Relaxed structures from a DFT study of F on O's site in a stack of amorphous HfO2 and amorphous SiO2 between TiN(001) electrodes with 1.7 more O per nm²

They can include metastable forms and reference structures, such as a clean host or a free molecule. Learned potentials proposed many of the starting structures, and made any amorphous part.

A periodic cell (FHf35N65O121Si24Ti65), relaxed in r2SCAN:
311
Lattice="10.79 0 0 0 10.79 0 -0.2897 2.055 31.5144" pbc="T T T"
N 6.376 0.29 0.039
N 5.528 4.408 0.028
N 0.562 7.717 0.013
N 8.858 9.394 0.035
N 2.236 10.214 0.044
Ti 8.442 0.697 0.086
N 3.929 1.937 0.064
N 8.049 2.733 0.093
Ti 3.48 4.009 0.149
N 9.697 5.259 0.073
Ti 0.994 5.68 0.141
Ti 5.113 6.485 0.148
N 7.177 6.88 0.068
Ti 2.638 8.134 0.147
N 4.684 8.543 0.058
Ti 4.323 10.625 0.083
Ti 5.958 2.328 0.172
Ti 6.383 0.25 2.147
N 8.468 0.681 2.109
Ti 10.566 1.093 2.094
N 1.812 1.508 2.085
Ti 3.846 1.898 2.142
N 5.97 2.331 2.137
Ti 8.105 2.768 2.139
N 10.122 3.168 2.095
Ti 1.364 3.537 2.136
N 3.468 3.995 2.127
N 7.623 4.823 2.107
Ti 9.662 5.246 2.126
N 0.971 5.658 2.112
Ti 3.047 6.072 2.13
N 5.134 6.49 2.126
Ti 7.237 6.907 2.127
N 9.278 7.318 2.093
Ti 0.518 7.763 2.142
N 2.628 8.154 2.122
N 6.801 8.977 2.102
Ti 8.87 9.379 2.13
N 0.146 9.816 2.085
Ti 2.203 10.257 2.117
N 4.301 10.636 2.129
Ti 5.583 4.417 2.17
Ti 4.736 8.579 2.158
Ti 8.456 0.681 4.24
N 10.533 1.097 4.245
Ti 5.964 2.325 4.248
N 1.388 3.578 4.236
Ti 3.459 4 4.232
N 5.549 4.411 4.246
N 9.691 5.242 4.235
Ti 0.987 5.666 4.219
Ti 5.121 6.489 4.225
N 7.212 6.901 4.25
N 0.562 7.742 4.232
Ti 2.634 8.148 4.238
N 4.725 8.565 4.249
Ti 6.806 8.985 4.247
N 8.871 9.389 4.232
Ti 1.809 1.506 4.298
N 3.878 1.922 4.261
N 8.041 2.753 4.256
Ti 10.109 3.161 4.291
Ti 7.629 4.818 4.266
N 3.053 6.076 4.254
Ti 9.282 7.319 4.265
Ti 0.152 9.817 4.27
N 2.222 10.232 4.263
Ti 4.303 10.642 4.255
N 6.381 11.047 4.251
Ti 1.361 3.589 6.346
N 3.457 4.004 6.332
Ti 5.549 4.416 6.321
Ti 9.685 5.248 6.329
N 5.137 6.489 6.332
Ti 0.564 7.746 6.329
N 2.649 8.155 6.349
Ti 4.743 8.56 6.333
Ti 8.879 9.387 6.334
N 8.453 0.675 6.365
Ti 10.528 1.082 6.384
N 1.799 1.512 6.389
Ti 3.871 1.934 6.413
N 5.956 2.331 6.35
Ti 8.026 2.758 6.392
N 10.095 3.165 6.391
N 7.618 4.822 6.37
N 0.975 5.667 6.354
Ti 3.073 6.08 6.401
Ti 7.199 6.893 6.393
N 9.286 7.315 6.38
N 6.809 8.977 6.392
N 0.153 9.811 6.38
Ti 2.225 10.222 6.411
N 4.306 10.635 6.377
Ti 6.388 11.034 6.358
Ti 1.747 1.563 8.445
Ti 5.939 2.337 8.422
Ti 10.105 3.213 8.44
Ti 3.439 4.025 8.379
N 5.522 4.416 8.373
N 9.694 5.235 8.417
Ti 0.921 5.693 8.44
Ti 5.16 6.495 8.402
N 0.574 7.742 8.439
Ti 2.663 8.151 8.424
N 4.763 8.575 8.408
N 8.891 9.385 8.416
Ti 4.369 10.568 8.391
Ti 8.423 0.639 8.451
N 3.854 1.916 8.542
N 1.349 3.618 8.457
Ti 7.608 4.781 8.457
N 3.066 6.08 8.533
N 7.225 6.892 8.546
Ti 9.339 7.302 8.47
Ti 6.841 9.035 8.531
Ti 0.116 9.756 8.46
N 6.371 11.04 8.48
N 10.527 1.095 8.561
N 8.016 2.737 8.609
N 2.266 10.224 8.709
O 2.899 8.069 10.448
O 5.833 2.475 10.475
O 7.578 4.762 10.503
O 5.189 6.45 10.535
O 9.233 7.107 10.539
O 0.193 9.889 10.485
O 8.514 11.47 10.494
O 1.668 1.903 10.598
O 3.126 4.018 10.571
O 1.011 5.803 10.571
O 7.147 8.898 10.61
Hf 3.856 2.095 10.691
O 10.084 3.039 10.689
Hf 3.259 6.107 10.687
Hf 7.179 6.791 10.729
Hf 7.773 2.762 10.924
Hf 2.155 9.793 11.039
Hf 10.589 0.993 11.093
O 3.965 10.837 11.218
Hf 1.022 3.934 11.389
Hf 10.482 7.061 12.032
Hf 7.906 10.133 12.034
O 1.379 8.181 12.394
O 6.814 1.133 12.479
O 1.313 11.093 12.502
O 10.489 5.038 12.627
O 2.638 5.51 12.629
O 9.434 1.089 12.728
O 3.863 2.147 12.746
O 9.37 8.803 12.746
O 7.972 3.469 12.848
O 7.151 6.66 12.843
O 6.104 9.506 12.94
O 5.095 4.47 13.158
Hf 4.925 11.188 13.195
O 1.395 3.148 13.445
Hf 6.85 4.837 13.815
Hf 2.307 7.169 13.845
O 4.159 7.719 13.866
Hf 3.387 3.915 13.972
Hf 8.05 1.749 14.095
O 10.501 6.975 14.188
Hf 6.127 7.912 14.184
Hf 1.83 1.061 14.3
O 3.346 10.381 14.274
O 8.216 10.401 14.405
Hf 10.647 4.731 14.617
Hf 9.817 8.983 14.757
O 5.948 11.636 14.943
O 1.8 5.483 15.039
O 0.205 10.727 15.002
O 3.51 2.097 15.098
O 9.675 2.939 15.054
O 6.772 3.238 15.18
O 6.065 6.163 15.229
O 1.73 8.382 15.393
O 8.554 5.195 15.482
O 8.003 8.116 15.47
O 4.208 4.266 15.824
O 5.527 9.089 15.789
Hf 3.534 9.215 16.086
O 8.192 1.458 16.237
O 1.267 2.022 16.222
Hf 5.11 2.299 16.267
Hf 7.13 10.325 16.267
O 3.481 7.053 16.527
Hf 10.25 1.121 16.558
O -0.046 5.319 16.746
O 10.319 7.901 16.699
Hf 8.215 3.51 16.767
Hf 1.403 6.816 16.816
Hf 5.006 5.741 16.871
Hf 8.627 6.721 16.9
O 9.183 10.106 16.936
O 3.127 10.871 16.966
O 6.226 3.916 17.521
O 6.087 11.609 17.534
O 9.872 2.782 17.734
O 6.727 6.786 17.704
Hf 2.239 1.585 17.981
O 4.093 2.559 18.112
O 0.503 11.072 18.12
O 1.472 8.462 18.193
O 6.991 9.361 18.163
O 8.67 4.978 18.265
Hf 10.307 9.224 18.402
O 4.143 8.999 18.543
Hf 0.065 4.304 18.595
O 1.608 5.789 18.626
O 4.474 6.235 18.771
O 9.134 7.473 18.988
O 1.488 3.113 19.074
Hf 5.747 7.956 19.068
O 7.53 2.141 19.199
Hf 5.811 3.091 19.319
Hf 7.029 11.01 19.342
Hf 2.523 9.186 19.718
O 9.002 10.345 19.924
O 2.721 11.329 19.878
Hf 2.944 5.744 20.111
Hf 8.411 5.94 20.121
O 5.321 12.023 20.15
O 0.449 9.309 20.386
O 10.156 4.795 20.547
O 7.033 4.336 20.563
O 4.575 4.496 20.633
O 6.308 6.693 20.633
O 6.303 9.399 20.622
O 3.056 7.594 20.709
Si 3.913 11.713 20.899
Si 10.011 10.041 21.184
Si 5.878 5.251 21.284
O 1.726 5.128 21.574
O 4.133 10.269 21.645
O 3.729 2.152 21.933
O 10.572 11.331 21.943
Si 0.293 4.544 21.953
O 8.412 6.244 22.044
Si 5.681 9.831 22.046
O 0.373 2.974 22.294
O 9.293 9.078 22.276
O 6.526 11.143 22.516
O 5.748 5.21 22.877
Si 0.44 1.549 23.009
O 5.641 8.753 23.233
O 10.368 5.19 23.256
O 1.97 11.901 23.35
Si 3.36 1.904 23.52
O 6.567 2.808 23.504
Si 8.928 5.898 23.52
O 0.648 8.485 23.615
Si 9.819 8.659 23.765
Si 6.223 12.056 23.843
O 3.191 9.217 24.041
Si 6.407 4.326 24.08
O 4.622 11.871 24.134
O 7.876 4.961 24.344
O 9.132 7.302 24.289
O 10.487 12.219 24.438
O 3.188 3.205 24.456
Si 4.619 8.58 24.477
Si 1.76 8.899 24.723
O 4.339 7.02 24.796
O 9.539 9.821 24.846
O 7.095 11.496 25.044
O 5.411 4.271 25.361
Si -0.224 10.93 25.445
O 1.239 10.224 25.471
Si 3.858 3.928 25.767
O 1.964 7.672 25.765
O 5.145 9.209 25.874
Si 3.3 6.802 26.048
O 2.978 5.247 26.068
Si 7.149 11.567 26.666
O 10.244 11.381 26.929
O 7.86 2.206 26.976
O 7.875 10.211 27.149
O 3.764 3.133 27.155
O 5.622 11.733 27.183
O 4.012 7.382 27.393
Si 4.925 8.735 27.44
O 8.185 4.824 27.584
O 8.676 7.503 27.615
O 1.704 12.452 27.637
O 10.185 3.024 27.837
Si 8.606 3.3 27.883
Si 0.131 12.364 28.031
Si 7.915 8.888 28.124
O 6.326 8.482 28.156
O 4.171 9.901 28.297
Si 2.833 2.564 28.376
Si 8.524 6.142 28.544
Si 5.004 11.285 28.618
O 3.932 12.402 29.206
F 8.086 2.948 29.386
O 2.09 3.527 29.407
O 9.777 5.606 29.434
O 8.677 9.294 29.476
O -0.11 11.812 29.495
O 7.32 6.504 29.556
O 6.256 11.09 29.572
Ti 1.595 3.572 31.293
Ti 9.878 5.259 31.28
Ti 8.947 9.359 31.303
Ti 7.29 6.832 31.39
Ti 6.501 11.051 31.448
Ti -0.143 11.842 31.355
N 10.266 3.18 31.506
N 1.125 5.638 31.508
N 2.763 8.127 31.495
